Relaxed surfaces of Sc3SeSb2 (C2/m)

Miller indices refer to the conventional cell with roughly a = 7.0 Å, b = 12.1 Å, c = 7.0 Å, beta = 109.5°. A slab's termination, or an adsorbate's site, needn't be the most stable one. Unless it was free, the lattice is the bulk crystal's, which may come from another functional.

A (10-1) slab (16 Sb, 24 Sc and 8 Se atoms), relaxed in r2SCAN+rVV10:
48
Lattice="8.1111 0 0 0 12.1277 0 0 0 23.5672" pbc="T T F"
Sb 8.086 6.064 7.212
Sb 4.067 1.991 7.274
Sb 4.084 6.064 7.261
Sb 4.067 10.136 7.274
Se 8.106 1.992 7.496
Se 8.106 10.136 7.496
Sc 2.021 4.02 7.628
Sc 2.021 8.108 7.628
Sc 1.981 0 7.706
Sc 6.14 0 7.689
Sc 6.089 4.014 7.734
Sc 6.089 8.114 7.734
Sc 4.165 6.064 10.227
Sc 8.015 6.064 10.224
Sc 4.081 2.068 10.334
Sc 8.103 2.067 10.281
Sc 4.081 10.059 10.334
Sc 8.103 10.061 10.281
Se 6.09 4.034 10.399
Sb 2.035 4.091 10.408
Sb 2.035 8.037 10.408
Se 6.09 8.094 10.399
Sb 2.043 0 10.468
Sb 6.085 0 10.46
Sb 0.008 6.064 13.099
Sb 4.077 6.064 13.107
Sb 0.016 1.973 13.16
Se 4.072 2.03 13.168
Sc 6.082 3.995 13.233
Sc 6.082 8.132 13.233
Se 4.072 10.098 13.168
Sb 0.016 10.155 13.16
Sc 2.147 0 13.343
Sc 5.997 0 13.34
Sc 2.06 3.997 13.286
Sc 2.06 8.131 13.286
Sc 4.073 2.05 15.833
Sc 4.073 10.077 15.833
Sc 0.03 2.044 15.939
Sc 0.07 6.064 15.861
Sc 4.022 6.064 15.878
Sc 0.03 10.084 15.939
Se 2.057 4.072 16.072
Se 2.057 8.056 16.072
Sb 6.079 0 16.306
Sb 6.095 4.072 16.293
Sb 6.095 8.055 16.293
Sb 2.076 0 16.355

A (131) slab (16 Sb, 24 Sc and 8 Se atoms), relaxed in r2SCAN+rVV10:
48
Lattice="9.0591 0 0 -3.6401 10.8582 0 0 0 23.6241" pbc="T T F"
Sb 6.778 2.276 7.298
Sb -0.499 5.872 7.278
Sb 4.981 7.684 7.255
Sb 1.324 9.518 7.319
Se 1.368 0.476 7.527
Se 3.151 4.039 7.508
Sc 4.034 1.371 7.709
Sc 0.47 3.156 7.71
Sc 2.236 6.758 7.654
Sc 4.089 10.423 7.679
Sc 5.835 4.961 7.767
Sc -1.374 8.627 7.767
Sc 1.336 0.402 10.31
Sc 3.221 4.101 10.286
Sc -0.542 5.919 10.258
Sc 5.018 7.667 10.274
Sc 6.783 2.312 10.359
Se 5.874 4.983 10.43
Sb 2.24 6.791 10.434
Se -1.392 8.594 10.431
Sc 1.264 9.478 10.362
Sb 4.064 1.359 10.484
Sb 0.458 3.185 10.469
Sb 4.014 10.396 10.464
Sb -0.493 5.889 13.14
Sb 1.331 0.457 13.19
Se 6.756 2.265 13.194
Sb 3.113 4.063 13.155
Sb 4.976 7.71 13.16
Se 1.323 9.512 13.193
Sc 0.35 3.147 13.338
Sc 5.847 4.936 13.265
Sc 2.235 6.846 13.314
Sc -1.334 8.628 13.262
Sc 3.972 10.44 13.35
Sc 4.113 1.329 13.366
Sc 6.795 2.287 15.857
Sc 3.101 4.092 15.914
Sc -0.463 5.877 15.915
Sc 4.901 7.683 15.945
Sc 1.305 9.48 15.857
Sc 1.335 0.49 15.97
Se 0.42 3.209 16.116
Se 2.203 6.772 16.097
Sb 4.07 1.376 16.346
Sb 5.853 4.972 16.326
Sb -1.393 8.588 16.305
Sb 4.009 10.422 16.369
